Relaxed structures from a DFT study of these cases:
- the reaction Zr* + F* + C2H6(g) → Zr(C2H5)* + HF(g) at a top Zr atom (originally bonded to already come out onto the surface, 6.4 Å from its site, and has 6 F) on fluorinated monoclinic ZrO2(-111), with 18.0 F per nm²
- the reaction Zr(C2H5)* + 3 F* → Zr vacancy + ZrF3(C2H5)(g) at a top Zr atom (originally bonded to already come out onto the surface, 6.4 Å from its site, and has 6 F) on fluorinated monoclinic ZrO2(-111), with 18.0 F per nm²
- the reaction Zr* + 4 F* → Zr vacancy + ZrF4(g) at a top Zr atom (originally bonded to already come out onto the surface, 6.4 Å from its site, and has 6 F) on fluorinated monoclinic ZrO2(-111), with 18.0 F per nm²
- the reaction Zr* + 4 F* + C2H6(g) → Zr vacancy + ZrF3(C2H5)(g) + HF(g) at a top Zr atom (originally bonded to already come out onto the surface, 6.4 Å from its site, and has 6 F) on fluorinated monoclinic ZrO2(-111), with 18.0 F per nm²
- the reaction Zr* + F* + Zn(C2H5)2(g) → Zr(C2H5)* + ZnF(C2H5)(g) at a top Zr atom (originally bonded to already come out onto the surface, 6.4 Å from its site, and has 6 F) on fluorinated monoclinic ZrO2(-111), with 18.0 F per nm²
- the reaction Zr* + 4 F* + Zn(C2H5)2(g) → Zr vacancy + ZrF3(C2H5)(g) + ZnF(C2H5)(g) at a top Zr atom (originally bonded to already come out onto the surface, 6.4 Å from its site, and has 6 F) on fluorinated monoclinic ZrO2(-111), with 18.0 F per nm²
- a top Zr atom (originally bonded to already come out onto the surface, 6.4 Å from its site, and has 6 F) carrying 1 C2H5 (the surface has 1 F fewer) on fluorinated monoclinic ZrO2(-111), with 18.0 F per nm²

They can include metastable forms and reference structures, such as a clean host or a free molecule. Learned potentials proposed many of the starting structures, and made any amorphous part.

A slab (C2F47H5O48Zr36), relaxed in r2SCAN+rVV10 with the first 48 atoms held:
138
Lattice="11.9703 0 0 -4.9808 11.1149 0 0 0 30" pbc="T T F"
F 9.416 1.998 6.005
F 3.769 5.708 6.004
F -1.879 9.416 6
F 6.556 1.361 6.582
F 0.907 5.067 6.582
F 7.224 8.771 6.582
F 2.499 2.951 6.812
F 8.819 6.657 6.812
F 3.168 10.36 6.813
F -0.054 2.424 6.918
F 6.268 6.127 6.92
F 0.618 9.832 6.919
F 1.662 0.015 7.116
F 7.983 3.722 7.116
F 2.332 7.427 7.116
F 10.669 0.321 7.457
F 5.018 4.027 7.457
F -0.633 7.733 7.457
Zr 9.733 2.516 7.792
Zr 4.082 6.221 7.793
Zr -1.568 9.925 7.79
O 4.276 0.652 7.855
O -1.375 4.358 7.854
O 4.945 8.062 7.856
Zr 6.382 0.217 8.083
Zr 0.73 3.923 8.081
Zr 7.05 7.628 8.082
Zr 3.832 2.529 8.253
Zr -1.818 6.235 8.253
Zr 4.502 9.94 8.254
F 8.421 0.907 8.529
F 2.77 4.612 8.528
F -2.88 8.319 8.529
Zr 0.496 0.382 8.725
Zr 6.815 4.087 8.724
Zr 1.165 7.793 8.724
F 1.828 2.098 8.913
F 8.149 5.802 8.914
F 2.499 9.507 8.915
O 5.924 2.207 8.965
O 0.273 5.912 8.964
O 6.593 9.617 8.966
O -0.662 2.122 9.224
O 5.658 5.827 9.225
O 0.008 9.533 9.225
O 8.57 3.279 9.473
O 2.92 6.984 9.473
O -2.73 10.69 9.473
O 3.853 2.965 10.194
O -1.802 6.67 10.206
O 4.523 10.374 10.199
O 6.66 0.234 10.511
O 1.004 3.954 10.52
O 7.329 7.657 10.527
O 0.223 0.287 10.844
O 6.543 3.995 10.841
O 0.897 7.697 10.841
Zr 5.564 2.014 11.119
Zr -0.111 5.735 11.146
Zr 6.233 9.431 11.13
O 4.259 0.457 11.307
Zr -0.28 2.367 11.35
O -1.404 4.168 11.317
Zr 6.038 6.071 11.339
O 4.917 7.873 11.308
Zr 0.383 9.768 11.333
Zr 8.606 3.542 11.55
Zr 2.962 7.246 11.532
Zr -2.693 10.954 11.544
O 9.726 1.736 11.581
O 4.064 5.438 11.568
O -1.584 9.148 11.554
Zr 8.424 0.174 11.748
Zr 2.769 3.868 11.734
Zr -2.866 7.584 11.775
O 1.789 1.908 12.025
O 8.098 5.618 12.033
O 2.449 9.311 12.042
O 7.317 1.951 12.363
O 1.662 5.666 12.392
O -3.98 9.372 12.392
O 4.478 2.917 12.668
O -1.154 6.648 12.711
O 5.139 10.336 12.683
O -0.203 2.673 13.404
O 6.059 6.342 13.402
O 0.395 9.976 13.407
O 2.672 0.102 13.642
O 8.931 3.782 13.658
O 3.301 7.456 13.662
O 2.428 3.687 13.9
O -3.265 7.395 13.927
O 3.056 11.094 13.901
F 0.152 0.128 13.964
F 6.476 3.811 13.954
Zr 7.81 5.52 14.141
Zr 2.16 9.223 14.147
Zr 1.506 1.818 14.16
F 0.834 7.471 14.181
F 5.562 1.259 14.342
F 6.206 8.696 14.366
F -0.081 5.069 14.519
Zr 4.506 3.348 14.61
Zr 5.134 10.791 14.625
Zr 2.042 5.677 14.679
Zr -1.216 7.1 14.713
Zr 7.609 1.991 14.768
Zr -3.73 9.415 14.785
O 9.711 1.571 14.947
O 4.103 5.239 14.987
O -1.652 9.011 15.011
Zr -1.423 3.427 15.128
Zr 4.911 7.105 15.129
Zr -0.756 10.814 15.103
F 3.315 1.877 15.435
F -2.39 5.54 15.437
F 3.958 9.269 15.418
F 0.38 2.259 15.776
F 6.659 5.909 15.766
F 1.03 9.674 15.764
F -2.998 10.967 15.922
F 8.352 3.466 15.971
F 2.761 7.132 15.974
F 5.835 2.918 16.054
F 6.46 10.378 16.071
F 7.485 0.844 16.283
F 1.773 4.662 16.272
F 8.079 8.274 16.295
F -0.238 6.857 16.36
F 4.465 0.148 16.919
F 5.232 7.616 16.915
C -1.23 3.691 17.315
H -0.207 4.039 17.499
H -1.919 4.482 17.628
H 11.129 1.59 17.8
H 9.428 2.062 17.948
C 10.457 2.401 18.09
H 10.596 2.551 19.165

A slab (C2F47H5O48Zr36), relaxed in r2SCAN+rVV10 with the first 48 atoms held:
138
Lattice="11.9703 0 0 -4.9808 11.1149 0 0 0 30" pbc="T T F"
F 9.416 1.998 6.005
F 3.769 5.708 6.004
F -1.879 9.416 6
F 6.556 1.361 6.582
F 0.907 5.067 6.582
F 7.224 8.771 6.582
F 2.499 2.951 6.812
F 8.819 6.657 6.812
F 3.168 10.36 6.813
F -0.054 2.424 6.918
F 6.268 6.127 6.92
F 0.618 9.832 6.919
F 1.662 0.015 7.116
F 7.983 3.722 7.116
F 2.332 7.427 7.116
F 10.669 0.321 7.457
F 5.018 4.027 7.457
F -0.633 7.733 7.457
Zr 9.733 2.516 7.792
Zr 4.082 6.221 7.793
Zr -1.568 9.925 7.79
O 4.276 0.652 7.855
O -1.375 4.358 7.854
O 4.945 8.062 7.856
Zr 6.382 0.217 8.083
Zr 0.73 3.923 8.081
Zr 7.05 7.628 8.082
Zr 3.832 2.529 8.253
Zr -1.818 6.235 8.253
Zr 4.502 9.94 8.254
F 8.421 0.907 8.529
F 2.77 4.612 8.528
F -2.88 8.319 8.529
Zr 0.496 0.382 8.725
Zr 6.815 4.087 8.724
Zr 1.165 7.793 8.724
F 1.828 2.098 8.913
F 8.149 5.802 8.914
F 2.499 9.507 8.915
O 5.924 2.207 8.965
O 0.273 5.912 8.964
O 6.593 9.617 8.966
O -0.662 2.122 9.224
O 5.658 5.827 9.225
O 0.008 9.533 9.225
O 8.57 3.279 9.473
O 2.92 6.984 9.473
O -2.73 10.69 9.473
O 3.853 2.965 10.194
O -1.802 6.67 10.205
O 4.522 10.374 10.2
O 6.66 0.235 10.512
O 1.004 3.953 10.519
O 7.329 7.657 10.524
O 0.224 0.287 10.844
O 6.543 3.995 10.841
O 0.896 7.697 10.841
Zr 5.563 2.015 11.121
Zr -0.109 5.733 11.142
Zr 6.232 9.431 11.13
O 4.258 0.458 11.308
Zr -0.28 2.366 11.348
O -1.403 4.167 11.317
Zr 6.038 6.07 11.339
O 4.918 7.873 11.308
Zr 0.384 9.768 11.335
Zr 8.606 3.542 11.55
Zr 2.961 7.247 11.533
Zr -2.692 10.953 11.544
O 9.724 1.736 11.579
O 4.066 5.439 11.567
O -1.582 9.147 11.557
Zr 8.423 0.174 11.75
Zr 2.77 3.87 11.735
Zr -2.869 7.584 11.771
O 1.79 1.908 12.025
O 8.098 5.618 12.033
O 2.448 9.31 12.042
O 7.317 1.952 12.366
O 1.664 5.666 12.387
O -3.98 9.371 12.388
O 4.477 2.919 12.67
O -1.159 6.643 12.707
O 5.142 10.337 12.684
O -0.208 2.661 13.402
O 6.06 6.341 13.403
O 0.399 9.988 13.408
O 2.669 0.097 13.646
O 8.933 3.784 13.658
O 3.308 7.46 13.661
O 2.424 3.691 13.899
O -3.262 7.396 13.925
O 3.058 11.094 13.902
F 0.157 0.123 13.97
F 6.476 3.812 13.957
Zr 7.812 5.521 14.142
F 0.835 7.476 14.135
Zr 1.506 1.821 14.154
Zr 2.163 9.222 14.15
F 5.559 1.264 14.346
F 6.211 8.696 14.368
F -0.081 5.054 14.495
Zr 4.502 3.353 14.613
Zr 5.139 10.79 14.626
Zr 2.028 5.681 14.69
Zr -1.206 7.096 14.697
Zr 7.606 1.99 14.768
Zr -3.723 9.412 14.787
O 9.709 1.57 14.951
O 4.093 5.244 14.993
O -1.642 9.001 15.012
Zr -1.424 3.423 15.127
Zr 4.911 7.105 15.122
Zr -0.754 10.813 15.104
F 3.31 1.878 15.433
F -2.38 5.543 15.438
F 3.962 9.27 15.419
F 0.381 2.255 15.773
F 6.66 5.909 15.766
F 1.025 9.659 15.765
F -2.978 10.946 15.937
F 8.351 3.467 15.97
F 2.74 7.147 15.967
F 5.829 2.925 16.058
F 6.463 10.378 16.075
F 7.476 0.844 16.282
F 1.774 4.649 16.274
F -0.165 6.826 16.31
F 8.082 8.27 16.296
F 4.488 0.164 16.913
F 5.218 7.604 16.914
C -1.229 3.69 17.314
H -0.205 4.037 17.497
H -1.917 4.48 17.63
H 11.129 1.586 17.792
H 9.429 2.06 17.945
C 10.458 2.397 18.086
H 10.599 2.544 19.161

A slab (C2F47H5O48Zr36), relaxed in r2SCAN+rVV10 with the first 48 atoms held:
138
Lattice="11.9703 0 0 -4.9808 11.1149 0 0 0 30" pbc="T T F"
F 9.416 1.998 6.005
F 3.769 5.708 6.004
F -1.879 9.416 6
F 6.556 1.361 6.582
F 0.907 5.067 6.582
F 7.224 8.771 6.582
F 2.499 2.951 6.812
F 8.819 6.657 6.812
F 3.168 10.36 6.813
F -0.054 2.424 6.918
F 6.268 6.127 6.92
F 0.618 9.832 6.919
F 1.662 0.015 7.116
F 7.983 3.722 7.116
F 2.332 7.427 7.116
F 10.669 0.321 7.457
F 5.018 4.027 7.457
F -0.633 7.733 7.457
Zr 9.733 2.516 7.792
Zr 4.082 6.221 7.793
Zr -1.568 9.925 7.79
O 4.276 0.652 7.855
O -1.375 4.358 7.854
O 4.945 8.062 7.856
Zr 6.382 0.217 8.083
Zr 0.73 3.923 8.081
Zr 7.05 7.628 8.082
Zr 3.832 2.529 8.253
Zr -1.818 6.235 8.253
Zr 4.502 9.94 8.254
F 8.421 0.907 8.529
F 2.77 4.612 8.528
F -2.88 8.319 8.529
Zr 0.496 0.382 8.725
Zr 6.815 4.087 8.724
Zr 1.165 7.793 8.724
F 1.828 2.098 8.913
F 8.149 5.802 8.914
F 2.499 9.507 8.915
O 5.924 2.207 8.965
O 0.273 5.912 8.964
O 6.593 9.617 8.966
O -0.662 2.122 9.224
O 5.658 5.827 9.225
O 0.008 9.533 9.225
O 8.57 3.279 9.473
O 2.92 6.984 9.473
O -2.73 10.69 9.473
O 3.853 2.967 10.196
O -1.8 6.668 10.201
O 4.521 10.374 10.2
O 6.657 0.241 10.514
O 1.005 3.948 10.514
O 7.326 7.653 10.515
O 0.225 0.286 10.843
O 6.544 3.995 10.841
O 0.894 7.698 10.839
Zr 5.556 2.02 11.125
Zr -0.095 5.724 11.126
Zr 6.227 9.431 11.129
O 4.254 0.458 11.309
Zr -0.282 2.361 11.343
O -1.398 4.167 11.322
Zr 6.037 6.068 11.338
O 4.92 7.872 11.312
Zr 0.386 9.771 11.337
Zr 8.606 3.543 11.547
Zr 2.957 7.246 11.541
Zr -2.692 10.948 11.543
O 9.718 1.738 11.566
O 4.071 5.441 11.568
O -1.579 9.142 11.565
Zr 2.77 3.88 11.746
Zr 8.421 0.178 11.75
Zr -2.882 7.584 11.755
O 1.795 1.905 12.024
O 8.097 5.619 12.036
O 2.448 9.316 12.036
O 7.315 1.958 12.371
O 1.668 5.665 12.373
O -3.981 9.364 12.376
O 4.471 2.927 12.68
O -1.17 6.636 12.687
O 5.148 10.345 12.687
O -0.233 2.6 13.396
O 6.067 6.334 13.408
O 0.412 10.023 13.407
O 2.664 0.074 13.658
O 8.941 3.789 13.657
O 3.327 7.484 13.658
O 2.403 3.698 13.903
O -3.245 7.392 13.918
O 3.063 11.101 13.902
F 0.179 0.096 13.988
F 6.471 3.816 13.967
F 0.845 7.508 13.986
Zr 1.508 1.819 14.14
Zr 2.178 9.23 14.148
Zr 7.821 5.52 14.153
F 5.552 1.278 14.355
F -0.086 4.978 14.383
F 6.227 8.695 14.371
Zr 4.483 3.369 14.625
Zr -1.159 7.077 14.63
Zr 5.155 10.792 14.63
Zr 7.592 1.993 14.771
Zr 1.963 5.692 14.769
Zr -3.703 9.39 14.795
O 9.692 1.564 14.979
O 4.057 5.257 15.006
O -1.601 8.958 15.024
Zr -1.427 3.405 15.116
Zr 4.908 7.101 15.105
Zr -0.745 10.801 15.101
F 3.3 1.87 15.427
F -2.328 5.561 15.438
F 3.971 9.284 15.424
F 0.381 2.242 15.765
F 6.663 5.903 15.768
F 1.018 9.608 15.761
F 8.338 3.493 15.956
F 2.73 7.179 15.965
F -2.924 10.881 15.972
F 5.806 2.946 16.07
F 0.148 6.656 16.091
F 6.472 10.374 16.085
F 7.443 0.849 16.283
F 1.808 4.565 16.296
F 8.091 8.25 16.302
F 4.543 0.184 16.896
F 5.21 7.597 16.902
C -1.224 3.694 17.303
H -0.2 4.041 17.484
H -1.913 4.483 17.617
H 11.135 1.594 17.794
H 9.436 2.069 17.95
C 10.467 2.407 18.086
H 10.611 2.561 19.159

A slab (C2F47H5O48Zr36), relaxed in r2SCAN+rVV10 with the first 48 atoms held:
138
Lattice="11.9703 0 0 -4.9808 11.1149 0 0 0 30" pbc="T T F"
F 9.416 1.998 6.005
F 3.769 5.708 6.004
F -1.879 9.416 6
F 6.556 1.361 6.582
F 0.907 5.067 6.582
F 7.224 8.771 6.582
F 2.499 2.951 6.812
F 8.819 6.657 6.812
F 3.168 10.36 6.813
F -0.054 2.424 6.918
F 6.268 6.127 6.92
F 0.618 9.832 6.919
F 1.662 0.015 7.116
F 7.983 3.722 7.116
F 2.332 7.427 7.116
F 10.669 0.321 7.457
F 5.018 4.027 7.457
F -0.633 7.733 7.457
Zr 9.733 2.516 7.792
Zr 4.082 6.221 7.793
Zr -1.568 9.925 7.79
O 4.276 0.652 7.855
O -1.375 4.358 7.854
O 4.945 8.062 7.856
Zr 6.382 0.217 8.083
Zr 0.73 3.923 8.081
Zr 7.05 7.628 8.082
Zr 3.832 2.529 8.253
Zr -1.818 6.235 8.253
Zr 4.502 9.94 8.254
F 8.421 0.907 8.529
F 2.77 4.612 8.528
F -2.88 8.319 8.529
Zr 0.496 0.382 8.725
Zr 6.815 4.087 8.724
Zr 1.165 7.793 8.724
F 1.828 2.098 8.913
F 8.149 5.802 8.914
F 2.499 9.507 8.915
O 5.924 2.207 8.965
O 0.273 5.912 8.964
O 6.593 9.617 8.966
O -0.662 2.122 9.224
O 5.658 5.827 9.225
O 0.008 9.533 9.225
O 8.57 3.279 9.473
O 2.92 6.984 9.473
O -2.73 10.69 9.473
O 3.853 2.964 10.195
O -1.8 6.671 10.204
O 4.523 10.375 10.199
O 6.66 0.235 10.512
O 1.004 3.953 10.518
O 7.329 7.656 10.522
O 0.223 0.288 10.844
O 6.543 3.994 10.841
O 0.896 7.697 10.841
Zr 5.563 2.016 11.122
Zr -0.108 5.732 11.141
Zr 6.233 9.431 11.128
O 4.257 0.459 11.31
O -1.405 4.167 11.314
Zr 6.037 6.07 11.336
O 4.918 7.873 11.306
Zr 0.384 9.769 11.335
Zr -0.281 2.367 11.35
Zr 2.961 7.247 11.533
Zr -2.693 10.955 11.546
O 9.725 1.735 11.58
Zr 8.607 3.541 11.551
O 4.065 5.439 11.564
O -1.582 9.148 11.559
Zr 8.423 0.172 11.748
Zr 2.77 3.87 11.736
Zr -2.869 7.587 11.767
O 1.787 1.908 12.027
O 8.098 5.618 12.029
O 2.449 9.31 12.042
O 7.318 1.951 12.367
O 1.664 5.665 12.387
O -3.979 9.372 12.384
O 4.48 2.922 12.672
O -1.161 6.641 12.703
O 5.142 10.335 12.681
O -0.21 2.672 13.405
O 6.058 6.338 13.399
O 0.402 9.993 13.407
O 2.665 0.101 13.65
O 8.934 3.784 13.665
O 3.309 7.458 13.66
O 2.425 3.691 13.898
O -3.262 7.398 13.918
O 3.059 11.092 13.901
F 0.16 0.124 13.967
F 6.483 3.81 13.963
Zr 7.813 5.527 14.133
F 0.835 7.477 14.116
Zr 1.5 1.828 14.156
Zr 2.162 9.221 14.15
F 5.557 1.265 14.349
F 6.214 8.691 14.364
F -0.084 5.05 14.493
Zr 4.506 3.35 14.616
Zr 5.144 10.782 14.622
Zr 2.023 5.681 14.691
Zr -1.202 7.088 14.692
Zr 7.611 1.979 14.769
Zr -3.72 9.409 14.791
O 9.713 1.556 14.958
O 4.094 5.242 14.992
O -1.636 8.994 15.008
Zr 4.91 7.1 15.119
Zr -0.756 10.811 15.105
Zr -1.435 3.422 15.151
F 3.306 1.881 15.436
F -2.387 5.543 15.431
F 3.963 9.267 15.419
F 0.361 2.232 15.78
F 6.664 5.904 15.761
F 1.022 9.649 15.764
F -2.962 10.93 15.947
F 8.393 3.429 15.993
F 2.738 7.145 15.966
F 5.843 2.927 16.058
F 6.476 10.368 16.069
F 7.47 0.831 16.28
F 1.789 4.636 16.27
F -0.128 6.825 16.289
F 8.091 8.259 16.294
F 4.501 0.174 16.909
F 5.221 7.601 16.91
C -1.151 3.778 17.31
H -0.078 3.918 17.473
H 10.62 2.727 17.604
H 8.925 4.628 17.994
H -1.696 5.768 17.968
C -1.973 4.731 18.164
H -1.797 4.554 19.229

A slab (C2F47H5O48Zr36), relaxed in r2SCAN+rVV10 with the first 48 atoms held:
138
Lattice="11.9703 0 0 -4.9808 11.1149 0 0 0 30" pbc="T T F"
F 9.416 1.998 6.005
F 3.769 5.708 6.004
F -1.879 9.416 6
F 6.556 1.361 6.582
F 0.907 5.067 6.582
F 7.224 8.771 6.582
F 2.499 2.951 6.812
F 8.819 6.657 6.812
F 3.168 10.36 6.813
F -0.054 2.424 6.918
F 6.268 6.127 6.92
F 0.618 9.832 6.919
F 1.662 0.015 7.116
F 7.983 3.722 7.116
F 2.332 7.427 7.116
F 10.669 0.321 7.457
F 5.018 4.027 7.457
F -0.633 7.733 7.457
Zr 9.733 2.516 7.792
Zr 4.082 6.221 7.793
Zr -1.568 9.925 7.79
O 4.276 0.652 7.855
O -1.375 4.358 7.854
O 4.945 8.062 7.856
Zr 6.382 0.217 8.083
Zr 0.73 3.923 8.081
Zr 7.05 7.628 8.082
Zr 3.832 2.529 8.253
Zr -1.818 6.235 8.253
Zr 4.502 9.94 8.254
F 8.421 0.907 8.529
F 2.77 4.612 8.528
F -2.88 8.319 8.529
Zr 0.496 0.382 8.725
Zr 6.815 4.087 8.724
Zr 1.165 7.793 8.724
F 1.828 2.098 8.913
F 8.149 5.802 8.914
F 2.499 9.507 8.915
O 5.924 2.207 8.965
O 0.273 5.912 8.964
O 6.593 9.617 8.966
O -0.662 2.122 9.224
O 5.658 5.827 9.225
O 0.008 9.533 9.225
O 8.57 3.279 9.473
O 2.92 6.984 9.473
O -2.73 10.69 9.473
O 3.839 2.947 10.204
O -1.812 6.651 10.208
O 4.531 10.415 10.189
O 6.664 0.237 10.533
O 1.012 3.933 10.53
O 7.326 7.642 10.545
O 0.232 0.307 10.823
O 6.546 4.007 10.815
O 0.899 7.699 10.845
Zr 5.571 2.02 11.129
Zr -0.108 5.742 11.158
Zr 6.202 9.442 11.153
O 4.26 0.458 11.309
Zr -0.269 2.353 11.282
O -1.39 4.155 11.318
Zr 6.03 6.078 11.345
O 4.901 7.868 11.259
Zr 0.391 9.772 11.345
Zr 8.601 3.554 11.494
Zr 2.958 7.247 11.538
O -1.587 9.145 11.55
Zr -2.686 10.958 11.532
O 9.775 1.767 11.627
O 4.063 5.434 11.597
Zr 8.451 0.18 11.778
Zr 2.776 3.85 11.79
Zr -2.868 7.578 11.782
O 2.469 9.322 12.036
O 1.74 1.894 12.128
O 8.08 5.594 12.074
O 7.383 2.003 12.315
O 1.647 5.656 12.399
O -3.98 9.396 12.354
O 4.502 2.917 12.663
O -1.145 6.646 12.709
O 5.13 10.307 12.673
F -0.186 2.765 13.41
O 6.043 6.471 13.413
O 0.417 9.955 13.408
O 2.739 0.033 13.631
F 9.161 3.947 13.64
O 3.285 7.453 13.65
O 8.055 0.037 13.922
O 2.449 3.7 13.935
O -3.249 7.457 13.925
O 0.171 0.199 14.147
O 6.619 3.818 14.079
Zr 2.197 9.233 14.138
Zr 7.663 5.55 14.179
F 5.629 1.226 14.315
Zr 1.562 1.672 14.267
F 0.827 7.462 14.262
F 6.233 8.83 14.535
Zr 4.659 3.44 14.598
F -0.143 5.039 14.586
Zr -3.654 9.528 14.636
Zr 2.076 5.666 14.675
Zr -1.244 7.126 14.721
Zr 5.211 10.941 14.684
O 9.713 1.774 14.893
Zr 7.575 1.992 14.862
O 4.137 5.308 15.036
O -1.6 9.046 15.058
Zr -0.682 10.828 15.147
Zr 4.876 7.233 15.212
F 3.442 1.873 15.346
F 3.971 9.292 15.357
Zr -1.416 3.537 15.51
F -2.46 5.574 15.458
F 0.377 2.471 15.803
F 6.682 6.167 15.833
F 1.1 9.745 15.774
F 2.013 0.029 15.89
F 8.418 3.534 16.005
F 2.744 7.199 15.961
F 5.818 2.801 16.144
F 1.716 4.779 16.324
F 8.028 8.653 16.302
F 7.553 0.868 16.393
F -0.403 6.838 16.432
F 5.906 10.708 16.456
F 4.477 0.134 16.976
F 5.085 7.63 17.037
C -1.309 3.783 17.647
H -0.291 4.145 17.847
H 11.089 1.652 17.958
H -2.015 4.546 17.986
H 9.38 2.069 18.113
C 10.396 2.423 18.302
H 10.512 2.487 19.388

A slab (C2F47H5O48Zr36), relaxed in r2SCAN+rVV10 with the first 48 atoms held:
138
Lattice="11.9703 0 0 -4.9808 11.1149 0 0 0 30" pbc="T T F"
F 9.416 1.998 6.005
F 3.769 5.708 6.004
F -1.879 9.416 6
F 6.556 1.361 6.582
F 0.907 5.067 6.582
F 7.224 8.771 6.582
F 2.499 2.951 6.812
F 8.819 6.657 6.812
F 3.168 10.36 6.813
F -0.054 2.424 6.918
F 6.268 6.127 6.92
F 0.618 9.832 6.919
F 1.662 0.015 7.116
F 7.983 3.722 7.116
F 2.332 7.427 7.116
F 10.669 0.321 7.457
F 5.018 4.027 7.457
F -0.633 7.733 7.457
Zr 9.733 2.516 7.792
Zr 4.082 6.221 7.793
Zr -1.568 9.925 7.79
O 4.276 0.652 7.855
O -1.375 4.358 7.854
O 4.945 8.062 7.856
Zr 6.382 0.217 8.083
Zr 0.73 3.923 8.081
Zr 7.05 7.628 8.082
Zr 3.832 2.529 8.253
Zr -1.818 6.235 8.253
Zr 4.502 9.94 8.254
F 8.421 0.907 8.529
F 2.77 4.612 8.528
F -2.88 8.319 8.529
Zr 0.496 0.382 8.725
Zr 6.815 4.087 8.724
Zr 1.165 7.793 8.724
F 1.828 2.098 8.913
F 8.149 5.802 8.914
F 2.499 9.507 8.915
O 5.924 2.207 8.965
O 0.273 5.912 8.964
O 6.593 9.617 8.966
O -0.662 2.122 9.224
O 5.658 5.827 9.225
O 0.008 9.533 9.225
O 8.57 3.279 9.473
O 2.92 6.984 9.473
O -2.73 10.69 9.473
O 3.832 2.947 10.224
O -1.802 6.649 10.198
O 4.526 10.403 10.188
O 6.646 0.264 10.549
O 1.01 3.908 10.548
O 7.341 7.628 10.519
O 0.238 0.313 10.814
O 6.55 3.999 10.826
O 0.885 7.701 10.837
Zr -0.063 5.722 11.149
Zr 6.199 9.426 11.12
Zr 5.528 2.051 11.177
O 4.926 7.859 11.223
Zr -0.271 2.352 11.283
O -1.392 4.156 11.34
Zr 6.035 6.068 11.348
Zr 0.407 9.769 11.348
O 4.242 0.456 11.363
Zr 8.615 3.55 11.485
Zr -2.681 10.954 11.51
O 9.743 1.755 11.577
O 4.094 5.43 11.587
Zr 2.961 7.245 11.552
O -1.58 9.148 11.597
Zr -2.873 7.555 11.743
Zr 8.435 0.164 11.765
Zr 2.803 3.876 11.858
O 2.456 9.327 12
O 1.775 1.859 12.139
O 8.085 5.58 12.094
O 1.7 5.672 12.322
O -3.984 9.396 12.304
O 7.351 2.013 12.383
O 4.496 2.924 12.746
O -1.182 6.625 12.666
O 5.181 10.315 12.669
F -0.217 2.664 13.367
O 6.047 6.427 13.422
O 0.491 10.057 13.408
O 3.478 7.642 13.578
F 8.91 3.788 13.652
O -2.319 11.061 13.821
O -3.266 7.445 13.894
O 3.104 11.113 13.878
O 2.363 3.703 14.012
F 0.862 7.528 13.993
Zr 1.47 1.738 14.237
Zr 7.676 5.508 14.216
Zr 2.253 9.206 14.161
O 0.219 0.124 14.252
F -0.038 5.064 14.34
O 6.527 3.819 14.445
Zr -3.555 9.441 14.497
F 5.612 1.351 14.584
Zr -1.18 6.952 14.637
Zr 5.241 10.903 14.65
Zr 7.713 2.054 14.666
F 6.325 8.825 14.725
O 9.742 1.697 14.797
Zr 4.515 3.442 14.81
O 3.998 5.366 15.047
Zr 1.838 5.605 15.006
O -1.52 8.914 15.01
Zr 4.854 7.198 15.146
Zr -0.598 10.757 15.089
F 3.261 1.722 15.385
F -2.525 5.65 15.449
F 4.031 9.36 15.452
F 6.761 6.328 15.826
F 2.613 7.372 15.82
F 1.149 9.762 15.807
F 0.452 2.244 15.946
F 0.167 6.644 16.136
F 8.531 3.345 16.202
F 7.51 1.015 16.279
F -3.741 9.761 16.365
F 10.727 0.28 16.605
F 5.076 3.086 16.604
F 1.873 4.559 16.563
Zr 10.381 2.479 16.718
F -0.916 10.899 16.947
F 4.926 7.504 17.017
F -0.913 4.179 17.219
H 9.141 0.92 18.616
C 9.685 1.866 18.688
H 7.915 3.116 18.86
H 10.621 1.656 19.233
C 8.861 2.951 19.381
H 9.39 3.906 19.42
H 8.617 2.672 20.409
